Relaxed structures from a DFT study of interstitial Cu at the threading mixed (a+c) dislocation in GaN (P63mc)

They can include metastable forms and reference structures, such as a clean host or a free molecule. Learned potentials proposed many of the starting structures, and made any amorphous part.

The defect in the dipole's cell (CuGa336N336, charge +1), relaxed in r2SCAN:
673
Lattice="19.2073 -19.3712 2.4399 18.9034 19.3712 -3.2153 0 0 10.3674" pbc="T T T"
N 21.727 9.21 -1.764
N 17.012 11.971 -1.804
N 23.362 11.99 -1.776
N 20.209 11.974 -1.721
N 15.658 14.814 -1.65
N 18.821 14.757 -1.586
N 21.975 14.757 -1.6
Ga 28.043 7.447 -1.517
Ga 13.714 10.112 -1.516
Ga 15.309 7.267 -1.363
Ga 26.46 10.16 -1.371
N 20.669 17.538 -1.383
N 17.501 17.568 -1.357
Ga 24.917 7.423 -1.207
Ga 16.926 10.093 -1.233
Ga 23.317 10.154 -1.168
Ga 15.416 12.917 -1.222
Ga 24.961 12.914 -1.172
Ga 26.615 4.718 -1.145
Ga 18.559 7.338 -1.128
Ga 21.764 7.384 -1.082
Ga 20.14 10.122 -1.122
Ga 18.63 12.887 -1.07
Ga 21.812 12.903 -1.058
Ga 23.5 4.652 -0.954
Ga 20.328 4.61 -0.921
Ga 17.274 15.693 -0.895
Ga 20.433 15.674 -0.884
Ga 28.587 2.093 -0.82
Ga 22.273 1.872 -0.662
Ga 25.424 1.936 -0.732
Ga 19.13 18.458 -0.655
Ga 35.375 0.999 -0.573
Ga 32.21 1.251 -0.588
Ga 19.12 1.825 -0.642
Ga 30.303 -0.508 -0.509
Ga 27.258 -0.741 -0.417
N 32.567 4.773 -0.381
N 7.087 4.646 -0.275
Ga 12.846 0.541 -0.13
Ga 34.17 3.781 -0.104
N 10.36 4.58 -0.105
N 8.862 7.397 -0.065
Ga 29.047 -3.33 0.013
Ga 9.889 0.846 0.038
Ga 3.593 0.926 0.078
Ga 6.749 0.918 0.054
N 10.523 10.196 0.094
N 12.122 7.32 0.233
Ga 16.766 -3.801 0.297
Ga 5.454 3.701 0.274
Ga 8.66 3.669 0.339
N 29.548 4.802 0.25
N 13.727 4.404 0.414
N 27.979 7.471 0.422
Ga 7.208 6.472 0.453
N 13.753 10.125 0.458
N 31.753 -4.514 0.576
Ga 11.931 3.574 0.564
Ga 10.427 6.413 0.647
N 15.34 7.264 0.61
N 26.412 10.184 0.572
N 12.197 -4.776 0.718
Ga 31.182 4.093 0.704
N 24.893 7.418 0.739
N 16.937 10.107 0.733
N 15.419 12.943 0.748
Ga 15.387 -6.592 0.818
N 26.588 4.693 0.796
N 18.572 7.324 0.835
N 20.131 10.13 0.834
N 23.289 10.166 0.781
N 24.91 12.948 0.776
N 10.645 -7.442 0.879
Ga 31.374 -6.375 0.87
N 17.123 4.499 0.925
Ga 29.604 6.608 0.872
N 21.762 7.374 0.871
Ga 12.081 9.191 0.885
N 18.608 12.91 0.89
N 21.775 12.928 0.895
N 20.352 4.58 1.038
N 23.51 4.628 0.996
Ga 13.677 6.281 1.032
N 33.53 -1.686 1.129
N 28.641 2.013 1.129
Ga 28.023 9.273 1.055
Ga 13.773 11.958 1.134
N 17.212 15.722 1.062
N 20.376 15.708 1.069
N 7.563 -7.391 1.239
Ga 13.837 -4.064 1.175
N 25.461 1.894 1.224
Ga 15.306 9.137 1.224
Ga 12.275 -6.587 1.327
N 9.235 -4.669 1.269
N 32.255 1.302 1.35
N 15.995 1.643 1.34
N 19.146 1.782 1.316
N 22.304 1.839 1.293
Ga 26.503 6.534 1.303
Ga 24.89 9.247 1.343
N 19.076 18.494 1.298
Ga 33.279 -3.588 1.416
N 30.289 -0.522 1.406
N 35.382 1.019 1.382
Ga 28.188 3.841 1.385
Ga 16.962 6.386 1.414
Ga 18.535 9.184 1.43
Ga 16.986 11.955 1.415
Ga 10.695 -9.244 1.493
N 6.187 -4.61 1.511
N 27.291 -0.798 1.522
Ga 23.373 6.481 1.513
Ga 21.734 9.219 1.468
Ga 20.196 11.965 1.507
Ga 23.365 11.988 1.459
Ga 15.572 14.773 1.523
N 11.203 -1.985 1.561
N 21.037 -0.96 1.622
N 24.181 -0.911 1.567
Ga 15.586 3.514 1.576
Ga 20.196 6.445 1.551
Ga 18.783 14.734 1.63
Ga 21.952 14.744 1.63
N 8.073 -1.847 1.693
N 14.749 -1.362 1.691
N 17.873 -1.054 1.7
Ga 18.799 3.65 1.733
Ga 21.985 3.701 1.75
Ga 25.122 3.747 1.657
Ga 9.174 -6.506 1.781
Ga 10.837 -3.823 1.848
N 4.923 -1.829 1.784
Ga 35.185 -0.856 1.833
N 12.825 0.574 1.799
N 34.143 3.851 1.829
Ga 20.642 17.517 1.843
N 22.954 -3.706 1.883
N 26.101 -3.659 1.868
N 29.214 -3.453 1.86
Ga 32.099 -0.613 1.922
Ga 27.118 1.072 1.94
Ga 17.475 17.54 1.862
N 19.827 -3.749 1.984
N 3.614 0.947 2.032
N 6.771 0.945 2.008
N 9.903 0.888 1.988
Ga 20.778 0.914 2.048
Ga 23.936 0.962 2
Ga 30.365 1.486 2.013
N 23.078 -14.722 2.132
N 24.787 -6.464 2.113
Ga 7.788 -3.706 2.145
Ga 17.649 0.832 2.086
N 19.909 -14.72 2.204
N 24.827 -11.968 2.245
N 23.257 -9.231 2.236
N 21.598 -6.492 2.151
N 16.744 -3.883 2.232
Ga 28.961 -1.611 2.237
Ga 14.645 0.579 2.241
Ga 33.859 1.999 2.153
N 5.477 3.724 2.231
N 21.628 -11.983 2.265
N 20.082 -9.254 2.341
N 26.478 -9.2 2.295
N 18.455 -6.544 2.348
N 28.042 -6.409 2.25
Ga 4.673 -3.689 2.281
Ga 22.662 -1.834 2.329
Ga 25.813 -1.773 2.285
N 8.692 3.706 2.301
N 16.785 -14.665 2.396
N 18.471 -11.976 2.429
Ga 19.517 -1.883 2.407
Ga 12.875 -1.4 2.4
Ga 9.716 -0.998 2.39
N 7.229 6.488 2.413
Ga 16.369 -2.037 2.516
Ga 3.383 -0.917 2.522
Ga 6.544 -0.925 2.468
N 11.966 3.605 2.524
N 31.061 3.744 2.514
Ga 19.64 -18.44 2.567
N 16.928 -9.264 2.606
Ga 21.434 -4.627 2.646
Ga 24.572 -4.587 2.59
Ga 27.795 -4.485 2.609
N 10.463 6.435 2.614
Ga 21.488 -15.678 2.741
N 15.332 -11.944 2.747
Ga 11.566 1.705 2.718
Ga 8.395 1.824 2.735
Ga 5.23 1.856 2.729
Ga 23.21 -7.376 2.804
Ga 26.416 -7.324 2.846
N 15.329 -6.564 2.756
N 31.399 -6.421 2.821
Ga 18.355 -4.69 2.831
Ga 2.068 1.852 2.762
N 29.544 6.535 2.809
Ga 18.349 -15.668 2.86
Ga 20.062 -12.918 2.944
Ga 23.223 -12.905 2.852
Ga 21.686 -10.156 2.923
Ga 24.863 -10.125 2.893
Ga 20.067 -7.417 2.925
Ga 7.104 4.617 2.948
Ga 32.669 4.671 2.867
N 12.114 9.199 2.861
Ga 28.072 -10.117 3.024
N 13.783 -9.245 3.002
N 13.716 -3.774 2.992
N 13.734 6.3 3.01
N 27.973 9.239 2.995
Ga 18.543 -10.168 3.108
Ga 29.65 -7.3 3.136
Ga 10.363 4.535 3.108
N 13.747 12.048 3.105
Ga 16.936 -12.889 3.179
N 12.203 -11.9 3.192
Ga 16.954 -7.447 3.218
N 26.449 6.487 3.246
Ga 8.841 7.373 3.154
N 15.32 9.164 3.197
N 12.212 -6.528 3.266
Ga 15.301 -4.726 3.313
N 28.093 3.74 3.325
N 24.86 9.229 3.288
Ga 10.458 10.161 3.317
Ga 15.408 -10.15 3.439
N 10.638 -9.209 3.434
N 33.223 -3.582 3.381
N 16.982 6.378 3.379
Ga 12.078 7.293 3.442
N 18.54 9.19 3.391
N 21.724 9.211 3.42
N 16.984 11.989 3.382
N 23.359 11.99 3.408
N 15.53 3.524 3.517
Ga 29.693 4.742 3.494
N 20.183 6.426 3.507
N 23.339 6.449 3.462
N 20.2 11.977 3.463
N 15.583 14.83 3.504
Ga 13.829 -12.806 3.589
Ga 31.631 -4.641 3.553
N 25.06 3.691 3.603
Ga 13.753 4.415 3.646
N 18.809 14.755 3.589
N 21.97 14.757 3.582
Ga 13.834 -7.45 3.66
N 9.111 -6.462 3.724
N 18.758 3.622 3.691
N 21.937 3.66 3.703
Ga 28.043 7.446 3.666
Ga 13.688 10.134 3.672
N 10.737 -3.735 3.783
N 35.131 -0.835 3.782
Ga 15.301 7.277 3.821
Ga 26.459 10.16 3.812
N 20.667 17.538 3.799
N 17.495 17.576 3.824
Ga 12.265 -10.111 3.862
N 32.088 -0.618 3.86
N 27.064 1.001 3.898
Ga 16.916 10.103 3.948
Ga 12.348 -4.729 3.965
N 17.601 0.791 4.035
N 20.727 0.865 4.001
N 23.879 0.909 3.955
N 30.294 1.338 3.951
Ga 26.615 4.717 4.038
Ga 24.916 7.422 3.977
Ga 23.315 10.154 4.015
Ga 15.382 12.929 3.965
Ga 24.96 12.914 4.012
Ga 10.712 -7.42 4.124
N 7.716 -3.654 4.089
N 33.846 2.07 4.102
Ga 17.077 4.551 4.138
Ga 18.555 7.342 4.056
Ga 21.763 7.384 4.101
Ga 20.136 10.123 4.061
Ga 18.62 12.886 4.116
Ga 21.809 12.902 4.126
N 4.61 -3.647 4.23
N 25.769 -1.831 4.241
N 28.916 -1.711 4.187
N 14.606 0.552 4.173
Ga 23.5 4.651 4.229
N 22.613 -1.887 4.282
Ga 33.485 -1.75 4.314
N 12.818 -1.321 4.335
N 9.654 -0.943 4.349
Ga 20.327 4.611 4.262
Ga 17.297 15.706 4.284
Ga 20.434 15.675 4.298
N 19.466 -1.939 4.361
N 6.481 -0.876 4.423
Ga 25.429 1.928 4.449
Ga 28.588 2.086 4.364
N 19.654 -18.42 4.522
Ga 7.59 -7.389 4.481
Ga 9.266 -4.692 4.515
N 24.537 -4.63 4.544
N 16.366 -2.117 4.465
N 3.325 -0.876 4.475
Ga 19.12 1.825 4.541
Ga 22.274 1.872 4.52
Ga 19.136 18.463 4.53
N 21.38 -4.672 4.595
N 27.739 -4.568 4.571
Ga 35.354 0.974 4.596
Ga 32.207 1.234 4.591
Ga 15.973 1.717 4.564
N 21.502 -15.659 4.694
Ga 6.18 -4.623 4.748
Ga 30.296 -0.526 4.667
N 11.501 1.795 4.675
N 2.015 1.89 4.714
N 5.183 1.898 4.683
N 8.354 1.876 4.691
N 18.349 -15.646 4.808
N 23.23 -12.891 4.806
N 23.184 -7.397 4.759
N 26.409 -7.351 4.811
N 18.275 -4.75 4.774
Ga 11.15 -2.072 4.796
Ga 24.16 -0.876 4.797
Ga 27.283 -0.776 4.754
N 32.571 4.774 4.802
N 20.052 -12.906 4.893
N 21.669 -10.157 4.873
N 24.866 -10.125 4.85
N 20.018 -7.44 4.871
Ga 8.042 -1.88 4.92
Ga 14.72 -1.282 4.93
Ga 17.853 -0.993 4.923
Ga 21.014 -0.921 4.85
N 7.088 4.649 4.91
N 28.091 -10.126 4.992
Ga 4.896 -1.85 5.013
N 16.905 -12.872 5.12
N 18.505 -10.172 5.052
N 29.656 -7.349 5.102
Ga 22.932 -3.673 5.112
Ga 26.086 -3.624 5.083
Ga 29.228 -3.474 5.105
Ga 12.845 0.542 5.054
Ga 34.169 3.775 5.078
N 10.361 4.586 5.08
N 8.865 7.409 5.122
N 16.883 -7.482 5.16
N 15.181 -4.82 5.249
Ga 19.814 -3.71 5.218
Ga 9.888 0.847 5.221
Ga 6.747 0.918 5.238
Ga 18.117 -17.504 5.281
Ga 24.758 -6.433 5.339
N 30.982 -4.508 5.288
Ga 3.59 0.926 5.261
N 10.528 10.233 5.293
Ga 19.959 -14.755 5.44
Ga 23.112 -14.748 5.362
N 15.349 -10.172 5.379
Ga 21.591 -6.465 5.383
N 29.547 4.805 5.433
N 12.124 7.336 5.417
N 13.759 -12.858 5.529
Ga 21.656 -11.993 5.499
Ga 24.833 -11.977 5.472
Ga 23.258 -9.219 5.466
Ga 26.454 -9.194 5.515
Ga 27.973 -6.373 5.458
Ga 16.766 -3.801 5.48
Ga 5.454 3.702 5.458
Ga 8.661 3.671 5.523
Ga 16.858 -14.714 5.637
Ga 20.105 -9.245 5.578
N 13.757 -7.488 5.6
Ga 18.474 -6.516 5.589
N 13.725 4.411 5.597
Ga 7.211 6.477 5.638
N 27.979 7.472 5.606
N 13.738 10.187 5.643
Ga 18.521 -11.993 5.669
Ga 11.931 3.578 5.749
N 12.201 -10.145 5.8
Ga 16.974 -9.275 5.848
Ga 31.241 -6.426 5.849
Ga 10.429 6.42 5.831
N 15.334 7.281 5.792
N 26.412 10.184 5.756
N 12.196 -4.777 5.902
Ga 31.183 4.098 5.882
N 24.892 7.419 5.922
N 16.936 10.115 5.913
N 15.43 12.979 5.934
Ga 15.396 -11.982 5.989
Ga 15.387 -6.592 6.002
N 26.587 4.695 5.979
N 18.57 7.327 6.017
N 20.13 10.13 6.017
N 23.289 10.166 5.965
N 24.911 12.948 5.96
N 10.644 -7.443 6.063
N 17.12 4.505 6.107
Ga 29.605 6.61 6.055
N 21.761 7.375 6.054
Ga 12.084 9.21 6.072
N 18.613 12.916 6.074
N 21.777 12.929 6.079
Ga 13.84 -9.276 6.246
N 20.351 4.582 6.221
N 23.508 4.629 6.179
Ga 13.676 6.288 6.217
Ga 28.023 9.274 6.239
N 17.27 15.739 6.234
N 20.396 15.712 6.25
N 33.526 -1.628 6.282
N 28.64 2.019 6.313
Ga 13.769 12.03 6.337
Ga 12.272 -11.939 6.435
N 7.562 -7.391 6.423
Ga 13.836 -4.064 6.359
N 25.455 1.898 6.405
Ga 15.301 9.158 6.407
Ga 12.275 -6.587 6.511
N 9.234 -4.669 6.453
N 32.255 1.312 6.532
N 15.994 1.645 6.524
N 19.145 1.784 6.499
N 22.301 1.841 6.476
Ga 26.503 6.536 6.486
Ga 24.89 9.247 6.526
N 19.094 18.502 6.481
N 30.287 -0.513 6.591
N 35.384 1.043 6.555
Ga 28.188 3.847 6.567
Ga 16.959 6.392 6.597
Ga 18.534 9.186 6.614
Ga 16.992 11.956 6.6
Ga 23.367 11.987 6.643
Ga 10.695 -9.244 6.677
N 6.185 -4.61 6.694
N 11.203 -1.985 6.744
N 24.174 -0.907 6.75
N 27.272 -0.785 6.698
Ga 20.194 6.446 6.734
Ga 23.372 6.482 6.696
Ga 21.734 9.219 6.652
Ga 20.199 11.964 6.691
Ga 33.502 -3.427 6.764
N 21.033 -0.958 6.806
Ga 15.587 3.515 6.761
Ga 25.12 3.751 6.84
Ga 18.817 14.737 6.825
Ga 21.964 14.743 6.815
Ga 15.688 14.774 6.777
N 8.072 -1.847 6.876
N 14.749 -1.361 6.875
N 17.872 -1.053 6.883
Ga 18.798 3.652 6.917
Ga 21.983 3.702 6.933
Ga 9.173 -6.506 6.964
Ga 10.836 -3.823 7.032
N 26.072 -3.649 7.042
N 29.071 -3.387 7.022
N 4.922 -1.829 6.967
Ga 35.208 -0.811 7.014
N 12.825 0.574 6.983
N 34.142 3.857 7.012
Ga 20.654 17.519 7.03
N 22.944 -3.703 7.065
Ga 32.091 -0.585 7.119
Ga 27.11 1.086 7.116
Ga 17.501 17.552 7.055
N 18.062 -17.463 7.233
N 19.824 -3.748 7.167
N 3.614 0.948 7.215
N 6.771 0.946 7.191
N 9.902 0.889 7.172
Ga 20.776 0.915 7.231
Ga 23.932 0.966 7.182
Ga 30.368 1.515 7.197
N 23.077 -14.722 7.316
N 21.597 -6.492 7.336
N 24.785 -6.461 7.299
Ga 7.788 -3.706 7.328
Ga 17.648 0.833 7.27
Ga 33.859 2.008 7.338
N 19.906 -14.724 7.388
N 21.628 -11.984 7.449
N 24.828 -11.966 7.43
N 23.258 -9.231 7.42
N 28.032 -6.378 7.43
Cu 30.498 -4.527 7.359
N 16.743 -3.883 7.415
Ga 28.924 -1.549 7.405
Ga 14.645 0.58 7.424
N 5.479 3.727 7.415
N 20.082 -9.255 7.525
N 26.48 -9.194 7.478
N 18.454 -6.544 7.532
Ga 4.671 -3.689 7.464
Ga 22.656 -1.832 7.512
Ga 25.798 -1.764 7.465
N 8.693 3.707 7.485
N 16.783 -14.668 7.579
N 18.471 -11.977 7.613
Ga 19.515 -1.883 7.591
Ga 12.875 -1.4 7.584
Ga 9.716 -0.998 7.573
N 7.236 6.497 7.597
Ga 19.632 -18.446 7.749
Ga 16.369 -2.037 7.699
Ga 3.384 -0.916 7.705
Ga 6.544 -0.924 7.651
N 11.966 3.605 7.708
N 31.058 3.742 7.692
N 16.929 -9.264 7.79
Ga 21.428 -4.627 7.829
Ga 24.551 -4.585 7.769
Ga 27.696 -4.474 7.81
N 10.466 6.438 7.797
Ga 21.486 -15.679 7.925
N 15.333 -11.945 7.93
N 15.329 -6.564 7.94
N 31.379 -6.242 7.9
Ga 11.566 1.706 7.901
Ga 8.395 1.825 7.918
Ga 2.07 1.855 7.945
Ga 5.231 1.858 7.912
Ga 18.344 -15.675 8.041
Ga 23.223 -12.904 8.036
Ga 23.21 -7.377 7.989
Ga 26.417 -7.322 8.031
Ga 18.353 -4.69 8.015
N 29.545 6.535 7.993
N 12.127 9.199 8.042
Ga 20.061 -12.92 8.127
Ga 21.686 -10.157 8.106
Ga 24.865 -10.122 8.077
Ga 20.067 -7.417 8.108
Ga 7.107 4.622 8.131
Ga 32.668 4.672 8.051
Ga 28.077 -10.101 8.215
N 13.784 -9.245 8.185
N 13.716 -3.775 8.175
N 13.736 6.298 8.195
N 27.974 9.24 8.179
Ga 18.543 -10.169 8.291
Ga 29.677 -7.245 8.332
Ga 10.363 4.537 8.291
Ga 8.851 7.387 8.336
N 13.796 12.001 8.301
Ga 16.936 -12.892 8.363
N 12.204 -11.9 8.375
Ga 16.954 -7.447 8.402
N 12.213 -6.528 8.45
N 26.449 6.488 8.429
N 15.341 9.145 8.374
Ga 15.301 -4.726 8.497
N 28.094 3.744 8.507
N 24.862 9.229 8.472
Ga 10.494 10.202 8.493
Ga 15.408 -10.15 8.622
N 10.639 -9.209 8.617
N 33.412 -3.465 8.649
N 16.988 6.371 8.562
N 23.34 6.45 8.646
Ga 12.08 7.294 8.626
N 18.549 9.183 8.574
N 15.531 3.523 8.701
Ga 29.693 4.744 8.679
N 20.186 6.423 8.69
Ga 13.831 -12.806 8.773
Ga 13.835 -7.45 8.844
N 25.059 3.694 8.786
Ga 13.753 4.413 8.829
N 9.112 -6.463 8.907
N 18.76 3.621 8.875
N 21.937 3.66 8.886
Ga 12.266 -10.111 9.045
N 10.738 -3.736 8.966
N 35.178 -0.79 8.963
Ga 12.349 -4.729 9.149
Ga 31.853 -4.424 9.14
N 32.103 -0.609 9.051
N 23.878 0.911 9.139
N 27.058 1.015 9.076
N 30.298 1.348 9.134
N 17.602 0.791 9.219
N 20.727 0.865 9.184
Ga 10.713 -7.42 9.308
N 7.719 -3.654 9.272
N 33.853 2.076 9.288
Ga 17.08 4.547 9.322
N 4.617 -3.646 9.413
N 25.766 -1.824 9.424
N 28.897 -1.661 9.362
N 14.607 0.551 9.356
N 19.465 -1.939 9.545
N 22.611 -1.887 9.466
N 12.818 -1.322 9.518
N 9.655 -0.943 9.532
N 16.366 -2.117 9.649
Ga 33.556 -1.653 9.561
N 6.484 -0.876 9.606
N 19.654 -18.416 9.704
Ga 7.59 -7.389 9.665
Ga 9.267 -4.693 9.698
N 24.532 -4.63 9.725
N 3.332 -0.874 9.658
Ga 15.973 1.716 9.748
N 21.379 -4.673 9.778
N 27.733 -4.551 9.763
N 21.503 -15.657 9.878
N 23.192 -7.395 9.943
Ga 6.184 -4.624 9.932
N 11.502 1.794 9.858
N 2.021 1.893 9.897
N 5.186 1.898 9.866
N 8.355 1.874 9.874
N 18.35 -15.639 9.989
N 23.234 -12.888 9.99
N 24.875 -10.118 10.034
N 26.436 -7.338 9.997
N 18.275 -4.751 9.958
Ga 11.151 -2.072 9.979
Ga 21.012 -0.92 10.035
Ga 24.153 -0.872 9.983
N 20.054 -12.904 10.076
N 21.672 -10.156 10.057
N 20.021 -7.44 10.055
Ga 8.044 -1.88 10.104
Ga 14.72 -1.283 10.114
Ga 17.853 -0.993 10.107
N 18.507 -10.171 10.235
N 28.114 -10.097 10.179
Ga 4.901 -1.85 10.197
N 16.906 -12.87 10.304
N 16.884 -7.482 10.344
N 29.759 -7.246 10.306
Ga 22.926 -3.672 10.299
Ga 26.053 -3.612 10.289
N 15.181 -4.82 10.433
Ga 19.813 -3.71 10.403
Ga 18.122 -17.494 10.464
Ga 23.114 -14.746 10.546
Ga 24.769 -6.433 10.524
Ga 19.961 -14.752 10.623
N 15.35 -10.172 10.563
Ga 21.595 -6.466 10.567
N 13.758 -12.858 10.713
Ga 21.658 -11.991 10.682
Ga 24.837 -11.973 10.656
Ga 23.262 -9.218 10.65
Ga 26.464 -9.185 10.702
Ga 28.011 -6.365 10.658
Ga 16.858 -14.711 10.821
Ga 20.107 -9.244 10.762
N 13.758 -7.488 10.783
Ga 18.475 -6.516 10.773
Ga 18.522 -11.992 10.852
N 12.202 -10.144 10.984
Ga 16.975 -9.275 11.032
Ga 15.396 -11.982 11.173
Ga 13.841 -9.275 11.43
Ga 12.272 -11.938 11.619
N 18.075 -17.45 12.417
